Na2SnCl4I2 (I4/mmm)

This crystal was built from Rb2SnCl4I2 (I4/mmm; itself a constructed crystal) by replacing Rb by Na.

How was it computed?
The geometry is from r2SCAN (VASP, 450 eV cutoff) under symmetry constraints. Single-point runs followed with G0W0@r2SCAN (VASP). Values from PBEsol (VASP) follow a separate relaxation.

Computing times, on virtual CPUs of a shared AMD EPYC server
Method | k-points | One run
r2SCAN (VASP) | 4×4×4 | 4.1 min on 1 CPU
PBEsol (VASP) | 4×4×4 | 95 s on 1 CPU
HSE06 (VASP) | 3×3×3 | 2.2 min on 16 CPUs
G0W0@r2SCAN (VASP) | 3×3×3 | 12 min on 16 CPUs
evGW0@r2SCAN (VASP) | 2×2×2 | 9.8 min on 16 CPUs
One run is the wall time to compute the 9-atom cell from scratch, at fixed geometry with those k-points, plus any analysis of its bands, orbitals and charges, which differs between methods.

A machine-learned potential finds that this structure, once disturbed, distorts and gains at least 78 meV per atom. The G0W0@r2SCAN gap is rough, as its basis and k-mesh aren't fully converged. Spin-orbit coupling is left out of the properties listed below, though the crystal holds I. The formation energy's elemental references include the I2 molecule. Optical values are for the mean permittivity over polarisations, from direct transitions, broadened by 0.1 eV or more, and lack excitons, local fields and phonons. They have a k-mesh of their own, which can leave them a few per cent off. For G0W0@r2SCAN they come from the transitions of r2SCAN, all moved by the difference between the direct gaps, which can jump by a few tenths of an eV where that gap changes its k-point or its bands. The onset of absorption is not the band gap. In tests on known crystals, it was typically 23% too low in PBEsol and 8% too low in r2SCAN.

Where are the atoms?
data_Na2SnCl4I2
_symmetry_space_group_name_H-M 'I4/mmm'
_symmetry_Int_Tables_number 139
_cell_length_a 6.965
_cell_length_b 6.965
_cell_length_c 11.564
_cell_angle_alpha 90
_cell_angle_beta 90
_cell_angle_gamma 90
loop_
_atom_site_label
_atom_site_fract_x
_atom_site_fract_y
_atom_site_fract_z
Cl1 0.2465 0.2465 0
Na1 0 0.5 0.25
Sn1 0 0 0
I1 0 0 0.2484

What does the calculation predict?
Property | Method and value
Band gap (eV) | r2SCAN gives 2.10, G0W0@r2SCAN gives 4.01, PBEsol gives 1.47
Formation energy (eV/atom) | r2SCAN gives −1.282, PBEsol gives −1.143
Volume per atom (Å³) | r2SCAN gives 31.17, PBEsol gives 30.18
Onset of strong absorption (10 per μm), in eV | G0W0@r2SCAN gives 5.11, PBEsol gives 4.82

In r2SCAN the gap is direct; the valence edge is mainly Cl p and I p; the conduction edge is mainly Sn s and Cl p. The self-consistent evGW0@r2SCAN in the program VASP gives a band gap of 4.25 eV.

What is known of its stability?
At 0 K, PBEsol finds it unstable, with imaginary vibration at the zone centre (down to 83i cm⁻¹).